Relaxed structures: amorphous As15Ga6Se79

A learned potential made each cell by melting and quenching, and set its density. DFT then relaxed only the atoms.

A cell of the glass (As12Ga4Se62), relaxed in r2SCAN-D3:
78
Lattice="13.3537 0 0 0 13.3537 0 0 0 13.3537" pbc="T T T"
Se 9.512 7.876 0.612
Se 5.609 12.562 0.698
Se 2.602 2.093 0.876
Se 3.479 5.81 1.122
As 5.289 10.243 1.068
Se 8.575 1.711 1.333
Se 10.905 2.124 1.296
Se 4.312 3.622 1.283
As 8.774 5.66 1.306
Se 1.205 8.92 1.252
Se 12.363 9.927 1.276
As 11.663 13.177 1.515
Se 12.354 6.129 1.677
Se 7.092 10.137 2.792
Se 10.523 5.271 2.9
Se 7.04 5.96 2.952
Se 0.819 3.865 3.238
Se 13.286 13.231 3.295
Se 11.573 9.576 3.429
Se 3.822 11.649 3.688
Se 2.127 2.221 4.292
Ga 11.875 11.746 4.521
Se 9.923 13.207 4.506
Se 7.778 7.444 4.573
Se 4.165 8.412 4.655
As 5.677 10.432 4.657
Se 3.928 3.578 5.045
Se 13.165 4.952 5.061
As 2.442 10.201 5.099
Se 0.899 7.018 5.381
Se 8.397 2.754 6.038
As 8.337 12.261 5.952
Se 8.942 6.129 6.244
Se 10.916 7.258 6.319
Se 6.97 0.876 6.393
Se 12.74 10.975 6.63
As 2.005 13.08 6.611
Se 5.79 5.372 6.748
Se 10.514 2.276 6.855
Ga 4.301 7.247 6.856
As 2.868 3.336 7.192
Se 3.126 11.022 7.266
Se 2.02 6.787 7.444
Se 7.124 9.205 7.83
Se 3.511 1.089 7.875
Se 13.305 12.864 7.901
Se 9.403 12.179 8.171
Se 10.536 8.755 8.293
Se 4.745 4.233 8.511
Se 5.051 8.651 8.664
Se 12.086 5.1 8.756
As 10.685 3.134 9.139
As 7.842 0.313 9.251
Se 8.454 3.976 9.289
Se 8.64 7.961 9.251
Se 0.568 4.409 10.053
Se 6.46 11.958 10.072
Se 11.922 11.082 10.564
Se 13.156 9.039 10.985
Se 1.987 9.696 11.054
Se 9.605 0.67 11.177
Se 2.832 13.083 11.254
Se 9.822 10.482 11.42
Se 5.813 2.104 11.595
Se 8.603 4.414 11.595
Ga 5.194 13.177 11.742
As 2.384 2.024 11.787
Se 13.315 1.719 11.879
Se 0.658 5.888 11.886
Se 10.522 7.11 12.013
Se 4.072 6.446 12.28
Ga 8.01 2.214 12.416
Se 6.301 7.161 12.429
Se 6.314 9.521 12.352
Se 9.204 12.317 12.758
As 11.929 5.197 12.876
Se 0.06 13.091 13.167
Se 2.264 10.526 13.299

A cell of the glass (As11Ga5Se61), relaxed in r2SCAN-D3:
77
Lattice="13.2901 0 0 0 13.2901 0 0 0 13.2901" pbc="T T T"
Se 10.177 0.17 0.324
Se 8.795 7.311 0.252
Se 12.562 0.472 0.358
Se 12.922 2.767 0.478
Se 11.455 10.009 0.586
Se 5.002 1.767 0.709
Se 12.572 6.352 0.789
Se 2.804 4.81 1.036
Se 4.329 10.688 1.106
Se 2.086 10.584 1.847
As 1.357 6.479 2.028
Se 8.003 8.705 2.038
Se 10.415 2.899 2.572
As 10.19 10.324 2.563
Se 7.334 12.296 2.718
Se 1.841 12.743 2.656
Se 4.226 5.241 2.853
Ga 5.127 11.528 3.224
Se 8.244 2.796 3.412
Se 11.582 8.75 3.727
Se 0.13 5.371 3.771
Se 7.612 7.364 3.927
Se 11.822 12.251 3.952
Se 3.82 3.375 4.244
Se 4.997 9.21 4.218
Ga 7.978 0.457 4.428
Se 3.472 12.801 4.392
Se 9.589 6.141 4.47
Ga 11.453 2.329 4.683
Se 0.41 1.707 4.95
Ga 1.546 3.799 4.867
Se 10.299 0.162 5.343
As 8.474 4.292 5.442
As 11.869 10.366 5.537
Se 0.977 10.269 5.801
Se 8.264 10.377 6.096
As 6.117 9.452 6.237
Se 6.697 0.914 6.349
Se 5.377 5.506 6.287
Se 10.579 3.778 6.39
As 0.932 7.95 6.525
Se 1.458 4.475 7.278
Se 6.523 7.237 7.353
Se 10.959 7.754 7.468
Ga 7.231 12.14 7.475
Se 3.097 8.123 7.561
As 3.355 5.728 7.67
Se 5.114 10.956 7.729
Se 2.439 0.216 7.874
Se 12.552 1.792 8.325
As 9.19 1.366 8.566
Se 13.031 8.063 8.615
Se 4.423 0.655 9.128
Se 9.597 8.197 9.328
Se 8.509 12.534 9.446
Se 7.431 2.82 9.482
As 0.915 0.684 9.669
Se 9.016 5.938 9.824
Se 12.957 11.919 9.812
Se 3.569 4.773 9.888
Se 10.956 1.999 10.084
Se 2.15 9.574 10.153
As 12.477 5.344 10.647
Se 4.288 9.338 11.02
Se 5.179 5.798 11.204
Se 4.026 12.87 11.177
Se 0.815 10.983 11.602
Se 0.464 3.566 11.703
Se 10.276 5.239 11.673
Se 7.916 2.915 11.768
Se 7.782 8.715 11.895
Se 13.229 7.203 11.99
As 10.286 11.439 12.285
Se 3.178 1.303 12.466
Se 4.121 7.459 12.457
Se 7.964 10.839 12.837
Se 6.889 1.098 12.884

A cell of the glass (As13Ga5Se65), relaxed in r2SCAN-D3:
83
Lattice="13.62 0 0 0 13.62 0 0 0 13.62" pbc="T T T"
As 0.986 9.911 0.109
Se 9.426 10.677 0.153
Se 4.359 11.571 0.194
As 1.581 0.638 0.428
Se 9.969 12.86 0.703
Se 6.87 6.635 0.823
Ga 9.183 5.936 0.921
Ga 11.325 9.392 1.089
Se 7.174 8.924 1.226
As 1.143 6.292 1.293
Se 0.591 2.491 1.515
Se 4.668 3.494 1.554
Se 9.425 3.693 1.683
Se 1.96 8.488 1.811
As 5.294 1.236 1.918
As 12.022 12.959 2.02
Se 10.531 7.459 2.37
Ga 2.537 3.197 2.713
Se 12.352 10.749 2.756
Se 2.311 11.954 3.063
Ga 8.592 8.675 3.179
Se 7.19 1.41 3.439
As 7.74 3.75 3.363
Se 1.968 5.468 3.358
Se 5.824 11.375 3.693
Se 9.084 10.876 4
Se 5.371 7.56 4.21
Se 3.696 10.575 4.364
Se 3.144 1.705 4.524
Se 1.56 13.597 4.523
Se 7.649 7.22 4.811
Se 12.389 4.897 4.961
Se 13.14 2.741 5.228
Se 5.021 4.099 5.342
Se 9.029 3.188 5.391
Se 13.536 8.659 5.517
As 7.291 10.902 5.556
Se 11.258 8.559 5.822
Se 10.215 5.091 5.973
Se 4.524 6.386 5.977
Se 8.335 13.004 6.282
Se 6.59 0.654 7.158
Se 10.581 10.325 7.23
Se 3.986 12.155 7.239
Se 0.525 2.533 7.373
Se 4.348 3.493 7.498
Se 2.104 4.261 7.488
As 0.812 7.473 7.459
Se 2.841 8.749 7.572
Se 0.427 11.745 7.652
As 2.409 10.947 8.622
Se 10.422 2.614 8.672
Se 6.901 7.131 8.736
Ga 12.435 10.31 8.79
Se 5.684 12.9 8.805
Se 11.885 0.895 9.233
Se 13.044 8.059 9.268
As 10.226 12.755 9.357
As 5.748 9.105 9.465
Se 7.385 3.563 9.591
Se 7.712 10.465 10.038
Se 0.393 4.33 10.299
Se 3.48 1.042 10.727
Se 3.942 3.41 10.702
As 9.223 2.546 10.767
Se 11.582 11.392 10.774
Se 8.675 0.168 10.899
As 7.415 6.933 11.094
Se 8.999 8.848 11.154
Se 1.306 6.125 11.431
Se 6.03 3.93 11.522
Se 1.374 1.08 11.65
Se 5.406 8.116 11.634
Se 3.455 11.383 11.61
Se 2.321 9.339 11.767
Se 12.522 3.273 11.905
Se 10.225 6.043 12.371
Se 12.726 8.702 12.926
Se 2.652 5.37 13.233
Se 6.364 1.003 13.375
Se 12.1 4.964 13.366
Se 6.532 12.28 13.506
Se 13.154 13.075 13.517

A cell of the glass (As11Ga5Se62), relaxed in r2SCAN-D3:
78
Lattice="13.35 0 0 0 13.35 0 0 0 13.35" pbc="T T T"
Se 12.956 9.185 0.124
Se 0.962 13.341 0.329
Se 9.441 12.062 0.457
Se 3.099 1.318 0.706
As 1.712 8.104 0.668
Se 12.278 4.843 0.823
Se 4.648 4.119 0.945
Se 6.918 3.437 1.067
As 6.529 10.18 1.178
Se 4.811 13.18 1.22
Se 3.01 9.986 1.265
Se 9 9.986 1.382
Se 6.057 7.888 1.76
Se 8.581 0.289 2.03
Se 12.567 10.493 2.027
Ga 1.37 11.536 2.036
Se 10.259 1.851 2.214
Se 1.17 7.011 2.773
Se 10.858 7.68 2.81
Se 0.633 2.995 2.872
Se 4.268 4.532 3.223
Ga 2.463 1.489 3.264
Se 10.167 5.506 3.364
Se 4.801 8.595 3.614
As 11.794 0.88 3.948
Se 1.928 12.665 4.03
Se 4.505 2.39 4.128
Se 1.226 8.7 4.387
Se 8.249 6.008 4.675
As 13.234 4.057 4.906
Se 10.418 12.539 4.895
Se 11.003 8.493 4.996
Se 5.123 12.411 5.238
Se 5.473 7.07 5.355
As 8.636 8.313 5.4
Se 11.431 2.533 5.625
Se 8.641 0.4 5.948
As 2.069 7.347 6.218
Se 1.692 3.309 6.289
Se 7.155 11.975 6.349
Se 3.984 0.33 6.872
Se 4.2 8.295 6.901
Se 6.758 3.222 6.958
Se 4.872 4.504 7.475
Se 12.44 5.424 7.689
Se 8.97 7.607 7.679
Se 2.427 12.23 7.828
Se 1.173 8.761 7.902
As 1.423 4.863 8.104
Se 10.381 11.092 8.091
As 12.437 7.686 8.582
Se 8.731 9.634 8.882
Ga 7.47 2.379 9.103
Se 9.622 3.416 9.142
Se 12.358 10.805 9.301
Se 7.535 0.008 9.521
Se 1.691 3.088 9.685
Ga 5.383 5.323 9.673
As 3.774 11.393 9.663
Se 10.955 1.684 9.965
Se 7.247 6.779 10.106
Se 3.401 6.306 10.617
Se 4.046 0.139 10.756
Se 13.184 7.117 10.784
Se 5.94 3.239 10.867
Se 11.084 5.941 10.937
Se 1.891 10.587 10.981
As 1.019 12.794 11.244
Se 12.028 12.068 11.297
Se 2.426 4.407 11.543
Se 7.75 0.417 11.813
Se 6.165 10.263 12.183
Se 10.931 1.87 12.3
As 7.763 4.158 12.299
Ga 5.642 12.631 12.328
Se 6.97 6.417 12.408
Se 12.822 3.342 12.532
Se 10.456 6.118 13.128

A cell of the glass (As13Ga5Se65), relaxed in r2SCAN-D3:
83
Lattice="13.62 0 0 0 13.62 0 0 0 13.62" pbc="T T T"
Se 10.577 4.469 0.061
As 3.168 10.456 0.119
Se 3.976 0.341 0.152
Se 7.878 2.391 0.377
Se 10.572 10.834 0.57
Se 12.623 5.464 0.711
As 3.212 2.513 0.789
As 6.472 4.308 0.781
Se 1.232 9.099 0.761
Se 0.111 3.504 1.348
Se 13.55 0.109 1.892
Se 4.584 10.655 2.038
Ga 7.765 7.65 2.111
Ga 4.781 13.045 2.208
Se 5.377 7.049 2.348
Ga 7.531 1.774 2.661
Se 10.937 2.218 2.726
Se 8.861 5.58 2.74
Se 5.574 3.352 2.846
Se 1.004 11.838 2.83
Se 6.92 13.189 3.163
Se 10.838 8.724 3.261
Se 8.608 9.476 3.411
As 12.598 0.928 3.952
Se 1.914 8.82 4.022
Se 3.165 0.347 4.148
Ga 5.795 5.448 4.15
Se 9.222 2.192 4.334
As 11.759 5.32 4.342
Ga 4.183 8.047 4.289
Se 11.264 12.569 4.389
Se 0.513 5.573 4.572
As 13.124 11.156 4.706
Se 8.056 5.534 4.937
Se 5.644 9.809 5.088
Se 11.13 7.496 5.26
Se 4.038 2.043 5.563
Se 4.196 6.122 5.729
As 2.866 11.994 5.702
As 6.336 1.501 6.096
Se 1.604 8.693 6.361
Se 0.64 12.498 6.421
Se 11.194 4.191 6.461
As 0.195 6.724 6.641
Se 8.725 9.916 6.572
Se 6.74 8.489 6.676
Se 13.128 2.87 6.784
Se 6.058 12.879 7.051
Se 3.845 12.806 7.751
Se 6.541 3.128 7.897
Se 1.773 5.476 7.986
As 4.244 3.803 8.261
Se 9.644 10.202 8.666
Se 11.466 8.643 8.774
Se 1.618 1.438 8.853
Se 9.867 1.327 8.993
As 13.197 2.781 9.161
Se 5.984 9.655 9.394
Se 4.394 5.908 9.532
Se 0.347 4.991 9.754
Se 7.475 7.943 9.952
Se 0.417 11.643 9.995
Se 10.905 13.161 10.031
Se 3.307 2.467 10.078
Se 9.795 5.608 10.228
Se 2.208 10.187 10.283
Se 6.539 0.772 10.436
Se 1.244 8.092 10.648
Se 8.459 2.022 10.788
Se 11.028 7.561 10.758
Se 6.211 6.173 10.951
Se 11.022 4.006 11.411
Se 5.644 10.99 11.371
Se 7.416 12.462 11.529
Se 12.204 0.607 11.759
Se 11.851 10.543 12.194
As 13.51 12.27 12.279
Se 4.2 8.458 12.825
As 2.045 7.407 12.861
Se 1.23 2.721 13.023
Se 4.481 4.013 13.026
Se 8.485 10.184 13.389
Se 8.453 7.842 13.452

A cell of the glass (As11Ga5Se62), relaxed in r2SCAN-D3:
78
Lattice="13.35 0 0 0 13.35 0 0 0 13.35" pbc="T T T"
Se 5.075 8.447 0.016
Se 2.506 3.157 0.224
Se 4.208 11.98 0.277
Se 11.077 10.642 0.562
Se 13.29 0.14 0.909
Se 8.562 7.618 0.914
Se 8.497 13.125 0.95
Se 7.124 11.377 1.69
Se 2.619 11.048 1.768
Se 6.911 3.027 1.916
Se 9.921 6.023 1.948
Se 12.104 6.885 2.152
Se 1.587 13.02 2.505
Se 10.404 2.215 2.565
As 8.205 1.23 2.875
Se 8.651 10.032 2.927
As 5.096 3.185 3.487
Se 5.043 9.187 3.647
Se 5.073 0.856 4.069
Se 12.158 10.12 4.112
Se 1.388 7.968 4.189
Se 10.094 3.628 4.378
As 12.315 7.728 4.409
Se 5.775 7.219 4.638
Se 2.361 5.93 4.803
Se 8.751 11.531 4.811
Se 8.115 7.821 5.136
Se 6.397 4.219 5.319
Se 2.711 11.441 5.344
Se 4.985 10.801 5.382
Se 1.913 2.269 5.7
Ga 3.398 0.425 5.799
Se 11.203 2.185 5.945
As 10.523 10.294 5.892
Se 7.8 1.613 6.525
Se 8.748 5.971 6.499
As 5.592 2.462 6.898
As 3.652 8.163 7.117
Se 2.518 6.021 7.158
Se 11.286 12.164 7.258
Se 0.239 11.736 7.424
Se 12.207 5.232 7.524
As 0.246 9.325 7.727
Se 0.932 2.135 7.838
Se 10.549 6.857 7.794
Se 10.815 3.3 7.922
Se 7.98 13.05 7.881
Se 4.38 0.068 8
Se 5.414 7.744 8.705
As 6.244 10.031 8.728
Se 2.39 9.364 8.803
Se 6.13 3.633 9.058
Se 8.561 9.41 9.066
Ga 2.789 1.405 9.162
Se 12.222 9.052 9.665
Se 9.087 0.582 9.76
Se 3.869 3.636 9.83
Se 8.251 7.416 10.378
Ga 7.424 2.021 10.732
Se 1.944 0.044 10.922
Se 6.204 10.915 10.987
As 0.188 10.52 11.079
Se 12.068 12.402 11.075
Se 12.639 2.67 11.299
Se 0.596 6.329 11.397
Se 8.875 3.611 11.892
As 4.292 6.699 11.898
Se 10.163 11.242 11.86
Se 5.683 1.089 11.96
As 4.141 10.209 11.97
Se 9.711 7.476 12.123
Se 10.552 2.037 12.345
Ga 4.461 3.088 12.263
Se 12.459 4.864 12.34
Ga 1.213 1.426 12.698
Se 5.725 5.06 12.904
Se 2.167 6.884 13.062
Se 12.952 9.434 13.166
